Relaxed structures: I4/mmm In(001) on Pmc21 InGaN2(010) [wurtzite (10-10)]

5 cells of In(001) on 3 of InGaN2(010), with [100] along [100]; the film is strained by +1.0% and −1.1% in the plane and +0.4% along its normal. The learned potential PET-MAD placed the film on the substrate, for up to three pairs of terminations. DFT then relaxed up to 6 Å on each side of the interface, with the rest of the substrate held and the rest of the film rigid, and the same atoms of each slab alone.

The interface (Ga24In49N48), relaxed in r2SCAN+rVV10:
121
Lattice="3.3411 0 0 0 16.349 0 0 0 48" pbc="T T F"
N 0.001 3.218 7.345
N 0.001 8.668 7.345
N 0.001 14.117 7.345
In 3.34 5.247 7.57
In 3.34 10.697 7.57
In 3.34 16.146 7.57
Ga 1.672 2.714 8.183
Ga 1.672 8.164 8.183
Ga 1.672 13.613 8.183
N 1.669 0.776 8.385
N 1.669 6.226 8.385
N 1.669 11.676 8.385
N 1.67 3.503 10.036
N 1.67 8.953 10.036
N 1.67 14.402 10.036
Ga 1.671 5.433 10.208
Ga 1.671 10.883 10.208
Ga 1.671 16.332 10.208
N 0 0.567 11.06
In 0 2.741 11.106
N 0 6.016 11.06
In 0 8.19 11.106
N 0 11.466 11.06
In 0 13.64 11.106
In 0 -0.001 13.142
In 0 5.449 13.142
In 0 10.898 13.142
N 0 3.278 13.208
N 0 8.728 13.208
N 0 14.177 13.208
Ga 1.671 2.717 14.117
Ga 1.671 8.167 14.117
Ga 1.671 13.617 14.117
N 1.671 0.774 14.216
N 1.671 6.223 14.216
N 1.671 11.673 14.216
N 1.671 3.499 15.893
N 1.671 8.948 15.893
N 1.671 14.398 15.893
Ga 1.671 5.442 15.992
Ga 1.671 10.892 15.992
Ga 1.671 16.341 15.992
N 0 0.553 16.901
N 0 6.003 16.901
N 0 11.453 16.901
In 0 2.724 16.967
In 0 8.173 16.967
In 0 13.623 16.967
In 0 -0.001 18.991
In 0 5.449 18.991
In 0 10.898 18.991
N 0 3.278 19.056
N 0 8.728 19.056
N 0 14.177 19.056
Ga 1.671 2.717 19.965
Ga 1.671 8.167 19.965
Ga 1.671 13.617 19.965
N 1.671 0.774 20.064
N 1.671 6.223 20.064
N 1.671 11.673 20.064
N 1.671 3.499 21.742
N 1.671 8.948 21.742
N 1.671 14.398 21.742
Ga 1.671 5.442 21.84
Ga 1.671 10.892 21.84
Ga 1.671 16.341 21.84
N 0 0.553 22.749
N 0 6.003 22.749
N 0 11.453 22.749
In 0 2.724 22.815
In 0 8.173 22.815
In 0 13.623 22.815
In 3.339 5.46 24.833
In 3.34 10.907 24.845
In 3.34 16.335 24.824
N 3.34 3.291 24.896
N 3.34 8.738 24.907
N 0 14.169 24.908
Ga 1.669 2.719 25.78
Ga 1.67 8.184 25.812
Ga 1.67 13.609 25.819
N 1.669 0.781 25.87
N 1.669 6.243 25.892
N 1.67 11.672 25.924
N 1.668 3.52 27.554
N 1.67 8.968 27.597
N 1.671 14.401 27.588
Ga 1.669 16.344 27.638
Ga 1.667 5.468 27.662
Ga 1.669 10.92 27.716
N 3.339 0.572 28.5
N 3.338 6.02 28.548
In 3.338 2.735 28.627
N 3.339 11.478 28.615
In 3.34 8.198 28.698
In 0 13.668 28.733
In 0.005 0.114 30.652
In 3.336 5.49 30.686
In 3.337 11.066 30.803
In 1.651 2.802 31.326
In 1.647 8.282 31.41
In 1.661 13.734 31.588
In 3.3 6.258 33.652
In 3.286 15.756 33.658
In 3.303 9.553 33.76
In 3.301 2.924 33.859
In 1.625 1.3 35.995
In 1.625 4.569 35.995
In 1.625 7.839 35.995
In 1.625 11.109 35.995
In 1.625 14.379 35.995
In 3.297 2.929 38.362
In 3.297 6.199 38.362
In 3.297 9.469 38.362
In 3.297 12.739 38.362
In 3.297 16.008 38.362
In 1.626 1.298 40.729
In 1.626 4.568 40.729
In 1.626 7.838 40.729
In 1.626 11.108 40.729
In 1.626 14.377 40.729

The strained slab of I4/mmm In(001) alone (In25), relaxed in r2SCAN+rVV10:
25
Lattice="3.3411 0 0 0 16.349 0 0 0 23.04" pbc="T T F"
In 1.593 1.28 6.664
In 1.598 4.549 6.664
In 1.601 7.819 6.664
In 1.599 11.089 6.664
In 1.595 14.359 6.663
In 3.268 2.918 9.12
In 3.278 6.188 9.12
In 3.271 9.457 9.12
In 3.272 12.727 9.12
In 3.268 15.997 9.119
In 1.608 1.293 11.507
In 1.608 4.563 11.507
In 1.608 7.833 11.507
In 1.608 11.103 11.507
In 1.608 14.373 11.507
In 3.28 2.923 13.873
In 3.28 6.193 13.873
In 3.28 9.463 13.873
In 3.28 12.732 13.873
In 3.28 16.002 13.873
In 1.609 1.292 16.24
In 1.609 4.562 16.24
In 1.609 7.832 16.24
In 1.609 11.101 16.24
In 1.609 14.371 16.24

The interface (Ga24In49N48), relaxed in r2SCAN+rVV10:
121
Lattice="3.3411 0 0 0 16.349 0 0 0 48" pbc="T T F"
N 1.67 3.511 7.306
N 1.67 8.96 7.306
N 1.67 14.41 7.306
Ga 1.668 5.277 7.672
Ga 1.668 10.726 7.672
Ga 1.668 16.176 7.672
N 3.338 0.595 8.255
In 0.001 2.744 8.253
N 3.338 6.044 8.255
In 0.001 8.194 8.253
N 3.338 11.494 8.255
In 0.001 13.643 8.253
N 3.34 3.261 10.417
In 3.338 5.421 10.407
N 3.34 8.711 10.417
In 3.338 10.87 10.407
N 3.34 14.161 10.417
In 3.338 16.32 10.407
Ga 1.67 2.728 11.319
Ga 1.67 8.178 11.319
Ga 1.67 13.627 11.319
N 1.668 0.78 11.43
N 1.668 6.23 11.43
N 1.668 11.679 11.43
N 1.671 3.499 13.108
N 1.671 8.948 13.108
N 1.671 14.398 13.108
Ga 1.671 5.442 13.207
Ga 1.671 10.892 13.207
Ga 1.671 16.341 13.207
N 0 0.553 14.116
N 0 6.003 14.116
N 0 11.453 14.116
In 0 2.724 14.182
In 0 8.173 14.182
In 0 13.623 14.182
In 0 -0.001 16.205
In 0 5.449 16.205
In 0 10.898 16.205
N 0 3.278 16.271
N 0 8.728 16.271
N 0 14.177 16.271
Ga 1.671 2.717 17.18
Ga 1.671 8.167 17.18
Ga 1.671 13.617 17.18
N 1.671 0.774 17.279
N 1.671 6.223 17.279
N 1.671 11.673 17.279
N 1.671 3.499 18.957
N 1.671 8.948 18.957
N 1.671 14.398 18.957
Ga 1.671 5.442 19.055
Ga 1.671 10.892 19.055
Ga 1.671 16.341 19.055
N 0 0.553 19.964
In 0 2.724 20.03
N 0 6.003 19.964
In 0 8.173 20.03
N 0 11.453 19.964
In 0 13.623 20.03
In 0 -0.001 22.054
N 0 3.278 22.12
In 0 5.449 22.054
N 0 8.728 22.12
In 0 10.898 22.054
N 0 14.177 22.12
Ga 1.671 2.717 23.029
Ga 1.671 8.167 23.029
Ga 1.671 13.617 23.029
N 1.671 0.774 23.127
N 1.671 6.223 23.127
N 1.671 11.673 23.127
N 1.671 3.5 24.793
N 1.674 8.961 24.807
N 1.674 14.39 24.811
Ga 1.671 5.442 24.884
Ga 1.673 10.906 24.904
Ga 1.672 16.334 24.916
N 0.001 0.527 25.839
In 0.001 2.688 25.831
N 0.001 6.022 25.754
N 0.002 11.457 25.813
In 0.004 8.178 25.868
In 0.004 13.63 25.895
In 0.002 5.457 27.82
N 0.001 3.304 27.895
In 0.005 10.865 27.897
In 0.002 0.044 27.982
N 0.011 8.698 28.005
N 0.012 14.22 28.003
Ga 1.671 2.796 28.793
N 1.672 6.149 28.903
Ga 1.681 8.054 28.865
N 1.675 11.681 28.901
Ga 1.682 13.599 28.861
N 1.672 0.888 28.977
In 1.684 4.831 30.762
In 1.691 11.103 31.026
In 1.69 0.963 31.192
In 1.765 14.309 31.518
In 1.794 8.136 31.598
In 3.336 5.755 33.341
In 0.01 2.564 33.411
In 0.067 12.354 33.519
In 0.133 15.608 33.792
In 0.145 9.155 33.889
In 1.841 0.971 36.022
In 1.841 4.24 36.022
In 1.841 7.51 36.022
In 1.841 10.78 36.022
In 1.841 14.05 36.022
In 0.171 2.6 38.388
In 0.171 5.87 38.388
In 0.171 9.14 38.388
In 0.171 12.409 38.388
In 0.171 15.679 38.388
In 1.842 0.969 40.755
In 1.842 4.239 40.755
In 1.842 7.509 40.755
In 1.842 10.779 40.755
In 1.842 14.048 40.755
